Relaxed crystal structures

BiSb3Te3 (R-3m), relaxed in r2SCAN+rVV10:
{"group": "R-3m", "cell": {"a": 4.338, "c": 84.821}, "sites": [["Bi", "6c", 0, 0, 0.0381], ["Sb", "6c", 0, 0, 0.1803], ["Sb", "6c", 0, 0, 0.2478], ["Sb", "6c", 0, 0, 0.4686], ["Te", "6c", 0, 0, 0.1052], ["Te", "6c", 0, 0, 0.3157], ["Te", "6c", 0, 0, 0.3959]]}
